Relaxed structures from a DFT study of these cases:
- Ni in place of one Si atom in the top plane of the Si-terminated NiSi2(111) surface
- Ni in place of one Si atom 1.4 Å below the Si-terminated NiSi2(111) surface
- Ni in place of one Si atom 3.0 Å below the Si-terminated NiSi2(111) surface
- Ni in place of one Si atom 4.6 Å below the Si-terminated NiSi2(111) surface

They can include metastable forms, forms that only their symmetry keeps from distorting, and reference structures, such as a clean host or a free molecule. Many lattices were held, and may come from another functional. Learned potentials proposed many of the starting structures, and made any amorphous part.

A slab (17 Ni and 31 Si atoms), relaxed in rev-vdW-DF2 with the first 16 atoms held:
48
Lattice="7.6835 0 0 -3.8417 6.6541 0 0 0 24.5" pbc="T T F"
Si 0 2.218 5.5
Si 3.842 2.218 5.5
Si -1.921 5.545 5.5
Si 1.921 5.545 5.5
Ni 1.921 1.109 6.284
Ni 5.763 1.109 6.284
Ni 0 4.436 6.284
Ni 3.842 4.436 6.284
Si 0 0 7.068
Si 3.842 0 7.068
Si -1.921 3.327 7.068
Si 1.921 3.327 7.068
Si 1.921 1.109 8.637
Si 5.763 1.109 8.637
Si 0 4.436 8.637
Si 3.842 4.436 8.637
Ni 0 0 9.398
Ni -1.918 3.329 9.43
Ni 1.918 3.329 9.43
Ni 0 6.651 9.43
Si 0 2.216 10.243
Si 3.842 2.218 10.209
Si -1.923 5.546 10.243
Si 1.923 5.546 10.243
Si 0 0 11.738
Si -1.901 3.339 11.803
Si 1.901 3.338 11.803
Si 0 6.632 11.803
Ni 3.842 2.218 12.512
Ni 0 2.222 12.592
Ni -1.917 5.543 12.592
Ni 1.917 5.543 12.592
Si 1.978 1.142 13.34
Si 5.706 1.142 13.339
Si 3.842 4.371 13.34
Si 0 4.436 13.448
Ni 0 0.001 14.223
Si 3.843 2.219 14.929
Si 0.001 2.259 15.108
Si -1.886 5.527 15.108
Si 1.887 5.526 15.107
Ni 1.971 1.139 15.613
Ni 5.715 1.138 15.613
Ni 3.842 4.38 15.613
Ni 0 4.438 15.724
Si 3.842 0.026 16.462
Si 1.943 3.316 16.462
Si 5.742 3.316 16.462

A slab (17 Ni and 31 Si atoms), relaxed in rev-vdW-DF2 with the first 16 atoms held:
48
Lattice="7.6835 0 0 -3.8417 6.6541 0 0 0 24.5" pbc="T T F"
Si 0 2.218 5.5
Si 3.842 2.218 5.5
Si -1.921 5.545 5.5
Si 1.921 5.545 5.5
Ni 1.921 1.109 6.284
Ni 5.763 1.109 6.284
Ni 0 4.436 6.284
Ni 3.842 4.436 6.284
Si 0 0 7.068
Si 3.842 0 7.068
Si -1.921 3.327 7.068
Si 1.921 3.327 7.068
Si 1.921 1.109 8.637
Si 5.763 1.109 8.637
Si 0 4.436 8.637
Si 3.842 4.436 8.637
Ni 0 0 9.431
Ni -1.912 3.332 9.413
Ni 1.912 3.332 9.413
Ni 0 6.644 9.413
Si 3.842 2.218 10.195
Si 0 2.218 10.254
Si -1.92 5.545 10.254
Si 1.921 5.545 10.254
Si 0.002 -0.001 11.818
Si -1.906 3.334 11.792
Si 1.91 3.334 11.792
Si 0.002 6.639 11.792
Ni 3.843 2.217 12.479
Ni 0.002 2.217 12.593
Ni -1.92 5.545 12.593
Ni 1.923 5.545 12.593
Si 1.935 1.115 13.372
Si 5.752 1.115 13.372
Si 0.002 4.435 13.42
Si 3.843 4.421 13.372
Si 3.845 2.218 14.852
Si 0.003 2.163 15.064
Si -1.965 5.572 15.064
Si 1.972 5.572 15.064
Ni 2.039 1.175 15.642
Ni 5.651 1.175 15.643
Ni 3.845 4.303 15.642
Ni 0.004 4.436 15.682
Ni 0.004 -0.001 15.957
Si 1.918 3.33 16.45
Si -1.91 3.331 16.45
Si 0.004 6.646 16.45

A slab (17 Ni and 31 Si atoms), relaxed in rev-vdW-DF2 with the first 16 atoms held:
48
Lattice="7.6835 0 0 -3.8417 6.6541 0 0 0 24.5" pbc="T T F"
Si 0 2.218 5.5
Si 3.842 2.218 5.5
Si -1.921 5.545 5.5
Si 1.921 5.545 5.5
Ni 1.921 1.109 6.284
Ni 5.763 1.109 6.284
Ni 0 4.436 6.284
Ni 3.842 4.436 6.284
Si 0 0 7.068
Si 3.842 0 7.068
Si -1.921 3.327 7.068
Si 1.921 3.327 7.068
Si 1.921 1.109 8.637
Si 5.763 1.109 8.637
Si 0 4.436 8.637
Si 3.842 4.436 8.637
Ni 0.017 0.01 9.41
Ni 3.825 0.01 9.41
Ni -1.921 3.327 9.414
Ni 1.921 3.307 9.41
Si 1.921 5.545 10.152
Si -0.014 2.226 10.274
Si 3.856 2.226 10.274
Si -1.921 5.529 10.274
Si 0.014 0.007 11.794
Si 3.829 0.007 11.794
Si -1.921 3.327 11.85
Si 1.921 3.311 11.794
Ni 1.921 5.545 12.375
Ni -0.01 2.224 12.612
Ni 3.852 2.223 12.612
Ni -1.921 5.533 12.612
Si 1.921 1.109 13.365
Si 5.763 0.978 13.495
Si 0.114 4.501 13.495
Si 3.729 4.501 13.495
Ni 1.921 5.545 14.825
Si -0.015 2.227 14.987
Si 3.858 2.226 14.987
Si -1.921 5.526 14.987
Ni 1.921 1.108 15.639
Ni 5.763 1.195 15.796
Ni -0.074 4.393 15.796
Ni 3.916 4.392 15.796
Si 1.921 3.411 16.281
Si 0.074 6.611 16.28
Si 3.768 6.611 16.279
Si -1.921 3.326 16.575

A slab (17 Ni and 31 Si atoms), relaxed in rev-vdW-DF2 with the first 16 atoms held:
48
Lattice="7.6835 0 0 -3.8417 6.6541 0 0 0 24.5" pbc="T T F"
Si 0 2.218 5.5
Si 3.842 2.218 5.5
Si -1.921 5.545 5.5
Si 1.921 5.545 5.5
Ni 1.921 1.109 6.284
Ni 5.763 1.109 6.284
Ni 0 4.436 6.284
Ni 3.842 4.436 6.284
Si 0 0 7.068
Si 3.842 0 7.068
Si -1.921 3.327 7.068
Si 1.921 3.327 7.068
Si 1.921 1.109 8.637
Si 5.763 1.109 8.637
Si 0 4.436 8.637
Si 3.842 4.436 8.637
Ni 0 0 9.362
Ni -1.919 3.328 9.422
Ni 1.92 3.328 9.423
Ni 0 6.653 9.423
Si 0 2.212 10.209
Si -1.926 5.548 10.209
Si 1.925 5.548 10.209
Si 3.842 2.218 10.273
Si 7.681 0 11.706
Si -1.832 3.379 11.87
Si 1.829 3.379 11.869
Si -0.002 6.55 11.87
Ni -0.002 2.112 12.496
Ni -2.015 5.598 12.496
Ni 2.01 5.598 12.497
Ni 3.84 2.218 12.564
Si 1.914 1.106 13.322
Si 5.766 1.106 13.321
Si 3.84 4.442 13.322
Ni -0.004 4.436 13.355
Si -0.002 2.334 14.828
Si -1.823 5.488 14.828
Si 1.818 5.488 14.828
Si 3.84 2.219 14.925
Ni 1.918 1.109 15.62
Ni 5.762 1.109 15.619
Ni 3.84 4.438 15.62
Ni -0.001 4.437 15.888
Si 7.681 0.001 16.224
Si 3.84 0.027 16.381
Si 1.942 3.315 16.381
Si 5.739 3.315 16.38

A slab (17 Ni and 31 Si atoms), relaxed in rev-vdW-DF2 with the first 16 atoms held:
48
Lattice="7.6835 0 0 -3.8417 6.6541 0 0 0 24.5" pbc="T T F"
Si 0 2.218 5.5
Si 3.842 2.218 5.5
Si -1.921 5.545 5.5
Si 1.921 5.545 5.5
Ni 1.921 1.109 6.284
Ni 5.763 1.109 6.284
Ni 0 4.436 6.284
Ni 3.842 4.436 6.284
Si 0 0 7.068
Si 3.842 0 7.068
Si -1.921 3.327 7.068
Si 1.921 3.327 7.068
Si 1.921 1.109 8.637
Si 5.763 1.109 8.637
Si 0 4.436 8.637
Si 3.842 4.436 8.637
Ni 0 0 9.296
Ni -1.913 3.332 9.422
Ni 1.913 3.332 9.422
Ni 0 6.645 9.422
Si 3.842 2.218 10.206
Si 0 2.108 10.328
Si -2.016 5.6 10.328
Si 2.016 5.6 10.328
Ni -0.001 0 11.749
Si -1.912 3.333 11.773
Si 1.91 3.333 11.773
Si -0.001 6.644 11.773
Ni 3.84 2.218 12.525
Ni -0.001 2.341 12.636
Ni -1.816 5.484 12.636
Ni 1.814 5.484 12.636
Si 1.824 1.054 13.23
Si 5.857 1.054 13.231
Si 3.841 4.547 13.23
Si -0.001 4.436 13.477
Si 3.84 2.218 14.848
Si -0.002 2.245 14.959
Si -1.899 5.532 14.958
Si 1.896 5.532 14.959
Ni 1.923 1.112 15.605
Ni 5.756 1.112 15.605
Ni 3.84 4.432 15.605
Ni -0.002 4.437 15.81
Si 7.681 0 16.339
Si 3.84 0.04 16.389
Si 1.954 3.308 16.389
Si 5.726 3.308 16.389
